Relaxed structures from a DFT study of Al(dmap)(CH3) adsorbed on Al/Ni-terminated NiAl(110)

They can include metastable forms and reference structures, such as a clean host or a free molecule. Learned potentials proposed many of the starting structures, and made any amorphous part.

A slab (Al33C6H15NNi32O), relaxed in rev-vdW-DF2 with the first 32 atoms held:
88
Lattice="9.9787 0 0 -3.3262 9.408 0 0 0 25" pbc="T T F"
Ni 0 0 6
Al 2.495 0 6
Ni 4.989 0 6
Al 7.484 0 6
Al -0.832 2.352 6
Ni 1.663 2.352 6
Al 4.158 2.352 6
Ni 6.652 2.352 6
Ni -1.663 4.704 6
Al 0.832 4.704 6
Ni 3.326 4.704 6
Al 5.821 4.704 6
Al -2.495 7.056 6
Ni 0 7.056 6
Al 2.495 7.056 6
Ni 4.989 7.056 6
Al 0.832 1.176 8.037
Ni 3.326 1.176 8.037
Al 5.821 1.176 8.037
Ni 8.316 1.176 8.037
Ni 0 3.528 8.037
Al 2.495 3.528 8.037
Ni 4.989 3.528 8.037
Al 7.484 3.528 8.037
Al -0.832 5.88 8.037
Ni 1.663 5.88 8.037
Al 4.158 5.88 8.037
Ni 6.653 5.88 8.037
Ni -1.663 8.232 8.037
Al 0.832 8.232 8.037
Ni 3.326 8.232 8.037
Al 5.821 8.232 8.037
Ni -0.001 0.004 10.029
Ni 1.66 2.351 10.027
Al 9.142 2.354 10.042
Ni -1.665 4.712 10.023
Ni 3.34 4.701 10.041
Ni 0.005 7.06 10.027
Al 2.492 7.056 10.046
Ni 4.992 7.052 10.03
Ni 5.002 0.022 10.074
Ni 6.614 2.327 10.069
Al 4.154 2.355 10.054
Al 0.829 4.71 10.054
Al 5.82 4.705 10.058
Al -2.494 7.064 10.062
Al -0.832 9.406 10.062
Al 4.161 9.403 10.061
Ni 3.327 1.199 11.972
Ni 8.33 1.18 11.963
Ni -0.014 3.529 11.975
Ni 4.942 3.535 12.034
Ni 1.662 5.896 11.978
Ni 6.658 5.893 11.983
Ni -1.668 8.236 11.995
Ni 3.328 8.203 11.969
Al 2.464 3.548 12.117
Al 7.467 3.526 12.065
Al -0.829 5.887 12.146
Al 0.818 8.231 12.146
Al 0.83 1.177 12.154
Al 4.159 5.878 12.168
Al 5.818 8.238 12.163
Al 5.863 1.124 12.369
O 5.617 1.308 14.28
Al 4.636 2.89 14.29
H 7.866 3.352 14.651
H 7.166 4.985 14.802
H 7.594 1.23 14.88
H 2.304 2.117 14.988
H 3.339 8.36 15.027
C 6.588 1.083 15.321
C 7.353 4.043 15.336
C 3.028 2.803 15.46
H 2.519 3.777 15.561
N 6.069 3.466 15.796
C 3.152 9.071 15.847
H 8.016 4.228 16.202
H 2.142 8.883 16.244
H 5.276 5.36 16.275
C 6.311 2.127 16.407
H 3.216 2.413 16.476
H 3.894 8.893 16.641
C 5.481 4.405 16.779
H 5.398 1.843 16.954
H 7.149 2.181 17.127
H 4.543 4.001 17.173
H 6.187 4.584 17.609

A slab (Al33C6H15NNi32O), relaxed in rev-vdW-DF2 with the first 32 atoms held:
88
Lattice="9.9787 0 0 -3.3262 9.408 0 0 0 25" pbc="T T F"
Ni 0 0 6
Al 2.495 0 6
Ni 4.989 0 6
Al 7.484 0 6
Al -0.832 2.352 6
Ni 1.663 2.352 6
Al 4.158 2.352 6
Ni 6.652 2.352 6
Ni -1.663 4.704 6
Al 0.832 4.704 6
Ni 3.326 4.704 6
Al 5.821 4.704 6
Al -2.495 7.056 6
Ni 0 7.056 6
Al 2.495 7.056 6
Ni 4.989 7.056 6
Al 0.832 1.176 8.037
Ni 3.326 1.176 8.037
Al 5.821 1.176 8.037
Ni 8.316 1.176 8.037
Ni 0 3.528 8.037
Al 2.495 3.528 8.037
Ni 4.989 3.528 8.037
Al 7.484 3.528 8.037
Al -0.832 5.88 8.037
Ni 1.663 5.88 8.037
Al 4.158 5.88 8.037
Ni 6.653 5.88 8.037
Ni -1.663 8.232 8.037
Al 0.832 8.232 8.037
Ni 3.326 8.232 8.037
Al 5.821 8.232 8.037
Ni 1.67 2.342 10.042
Al 9.143 2.356 10.05
Ni 3.321 4.708 10.031
Al 5.825 4.712 10.049
Ni 8.315 4.701 10.03
Ni -0.009 7.055 10.028
Al 2.484 7.065 10.046
Ni 4.987 7.063 10.017
Ni 6.648 9.406 10.028
Ni 4.993 0.044 10.083
Al 7.482 0.003 10.061
Ni 6.632 2.338 10.065
Al 4.153 2.36 10.055
Al 0.827 4.703 10.059
Al 7.477 7.053 10.057
Al -0.835 9.405 10.058
Ni 3.29 1.218 12.019
Ni 8.318 1.185 11.976
Ni -0.017 3.532 11.983
Ni 4.987 3.552 11.955
Ni 1.654 5.886 11.985
Ni 6.643 5.887 11.989
Ni -1.688 8.219 11.977
Ni 3.317 8.231 11.96
Al 0.813 1.179 12.146
Al 2.47 3.534 12.145
Al 7.481 3.541 12.141
Al 4.15 5.902 12.114
Al 0.817 8.237 12.109
Al -0.841 5.882 12.163
Al 5.804 8.236 12.162
Al 5.851 1.17 12.39
Al 3.654 1.236 14.34
O 5.517 1.15 14.303
H 5.028 4.09 14.52
H 6.706 2.725 14.927
H 3.368 4.556 14.943
H 8.07 0.684 15.047
H -0.518 8.33 15.008
C 6.258 1.803 15.349
C 4.292 4.112 15.337
C -0.552 9.307 15.518
H 1.702 0.129 15.652
N 4.01 2.743 15.826
C 7.367 0.905 15.864
H 4.675 4.739 16.163
H 3.626 9.362 16.234
H 2.012 3.192 16.338
C 5.242 2.162 16.435
H -0.109 9.17 16.52
H 7.922 1.399 16.677
C 2.923 2.824 16.829
H 4.948 1.246 16.971
H 5.675 2.872 17.163
H 2.727 1.833 17.251
H 3.2 3.523 17.637

A slab (Al33C6H15NNi32O), relaxed in rev-vdW-DF2 with the first 32 atoms held:
88
Lattice="9.9787 0 0 -3.3262 9.408 0 0 0 25" pbc="T T F"
Ni 0 0 6
Al 2.495 0 6
Ni 4.989 0 6
Al 7.484 0 6
Al -0.832 2.352 6
Ni 1.663 2.352 6
Al 4.158 2.352 6
Ni 6.652 2.352 6
Ni -1.663 4.704 6
Al 0.832 4.704 6
Ni 3.326 4.704 6
Al 5.821 4.704 6
Al -2.495 7.056 6
Ni 0 7.056 6
Al 2.495 7.056 6
Ni 4.989 7.056 6
Al 0.832 1.176 8.037
Ni 3.326 1.176 8.037
Al 5.821 1.176 8.037
Ni 8.316 1.176 8.037
Ni 0 3.528 8.037
Al 2.495 3.528 8.037
Ni 4.989 3.528 8.037
Al 7.484 3.528 8.037
Al -0.832 5.88 8.037
Ni 1.663 5.88 8.037
Al 4.158 5.88 8.037
Ni 6.653 5.88 8.037
Ni -1.663 8.232 8.037
Al 0.832 8.232 8.037
Ni 3.326 8.232 8.037
Al 5.821 8.232 8.037
Al 2.488 0.002 10.046
Al 7.478 0.003 10.048
Ni 1.655 2.345 10.034
Ni 6.65 2.354 10.03
Ni 3.321 4.709 10.023
Al 5.815 4.712 10.042
Ni 8.311 4.701 10.022
Ni 0.006 7.058 10.026
Ni 1.666 9.404 10.032
Al 9.146 2.347 10.068
Al 4.145 2.359 10.056
Al 0.827 4.7 10.06
Al -2.491 7.055 10.06
Al 2.499 7.064 10.065
Ni 4.999 7.104 10.079
Ni 6.632 9.388 10.067
Ni 8.284 1.138 11.984
Ni 3.297 1.175 11.977
Ni -0.004 3.528 11.993
Ni 4.987 3.55 11.977
Ni 1.659 5.878 11.98
Ni 6.654 5.87 11.965
Ni -1.649 8.236 11.971
Ni 3.317 8.301 12.043
Al 5.773 1.206 12.107
Al 7.488 3.525 12.139
Al -0.83 5.879 12.133
Al 4.152 5.895 12.09
Al 0.831 8.241 12.149
Al 0.815 1.179 12.156
Al 2.49 3.53 12.153
Al 5.882 8.193 12.448
Al 3.811 8.997 14.278
O 5.574 8.384 14.369
H 2.37 6.097 14.487
H 7.137 6.077 14.665
H 7.025 2.096 14.855
H 4.654 5.955 14.912
H -1.976 7.538 15.195
C 6.795 1.182 15.423
C 7.184 6.85 15.449
C 2.264 6.548 15.484
H 1.336 7.137 15.491
C 5.873 7.603 15.547
H 5.743 1.268 15.745
C 4.686 6.663 15.757
N 3.413 7.438 15.769
H 2.196 5.752 16.247
H 7.428 1.202 16.327
H 7.408 6.365 16.412
H 5.937 8.325 16.385
H 4.786 6.079 16.691
C 3.202 8.027 17.113
H 2.306 8.658 17.099
H 4.057 8.646 17.404
H 3.069 7.22 17.854

A slab (Al33C6H15NNi32O), relaxed in rev-vdW-DF2 with the first 32 atoms held:
88
Lattice="9.9787 0 0 -3.3262 9.408 0 0 0 25" pbc="T T F"
Ni 0 0 6
Al 2.495 0 6
Ni 4.989 0 6
Al 7.484 0 6
Al -0.832 2.352 6
Ni 1.663 2.352 6
Al 4.158 2.352 6
Ni 6.652 2.352 6
Ni -1.663 4.704 6
Al 0.832 4.704 6
Ni 3.326 4.704 6
Al 5.821 4.704 6
Al -2.495 7.056 6
Ni 0 7.056 6
Al 2.495 7.056 6
Ni 4.989 7.056 6
Al 0.832 1.176 8.037
Ni 3.326 1.176 8.037
Al 5.821 1.176 8.037
Ni 8.316 1.176 8.037
Ni 0 3.528 8.037
Al 2.495 3.528 8.037
Ni 4.989 3.528 8.037
Al 7.484 3.528 8.037
Al -0.832 5.88 8.037
Ni 1.663 5.88 8.037
Al 4.158 5.88 8.037
Ni 6.653 5.88 8.037
Ni -1.663 8.232 8.037
Al 0.832 8.232 8.037
Ni 3.326 8.232 8.037
Al 5.821 8.232 8.037
Ni 5.002 0.002 10.024
Ni 9.969 0.006 10.021
Al -0.82 2.362 10.034
Ni 1.675 2.356 10.019
Al 4.17 2.35 10.038
Ni 3.319 4.699 10.033
Al 7.484 7.049 10.032
Ni 4.984 7.056 10.025
Al -0.814 9.399 10.04
Al 4.152 9.4 10.047
Ni 6.687 2.372 10.077
Ni -1.654 4.694 10.137
Al 0.826 4.699 10.079
Al 5.818 4.706 10.058
Ni -0.018 7.023 10.053
Al 2.49 7.049 10.063
Ni -1.661 8.196 11.937
Ni 3.369 1.175 11.963
Ni 8.358 1.181 11.964
Ni 0.008 3.454 12.013
Ni 4.956 3.52 11.961
Ni 1.656 5.867 11.996
Ni 6.656 5.925 11.954
Ni 3.337 8.229 11.986
Al 0.907 1.134 12.068
Al 5.846 1.171 12.147
Al 4.157 5.879 12.149
Al 0.851 8.226 12.098
Al 5.825 8.245 12.147
Al 2.485 3.518 12.172
Al 7.401 3.591 12.319
Al -0.815 5.875 12.445
Al 9.072 2.1 14.005
O 7.794 3.407 14.216
H 6.915 6.041 14.524
H -1.652 8.069 14.557
N -0.981 6.066 14.763
H 0.11 7.887 14.769
H 5.313 4.167 14.956
H 1.075 5.801 15.097
C -0.87 7.506 15.089
H 0.141 4.304 15.158
C 7.654 5.63 15.239
C 7.432 4.132 15.406
C 0.127 5.363 15.438
H 0.376 0.601 15.644
C -0.303 1.458 15.773
C 5.981 3.845 15.769
H 5.837 2.766 15.921
H 8.088 3.752 16.21
H 7.461 6.092 16.228
H -0.975 7.657 16.181
H 8.817 1.112 16.374
H 0.237 2.215 16.364
H 0.046 5.46 16.537
H 5.698 4.37 16.695
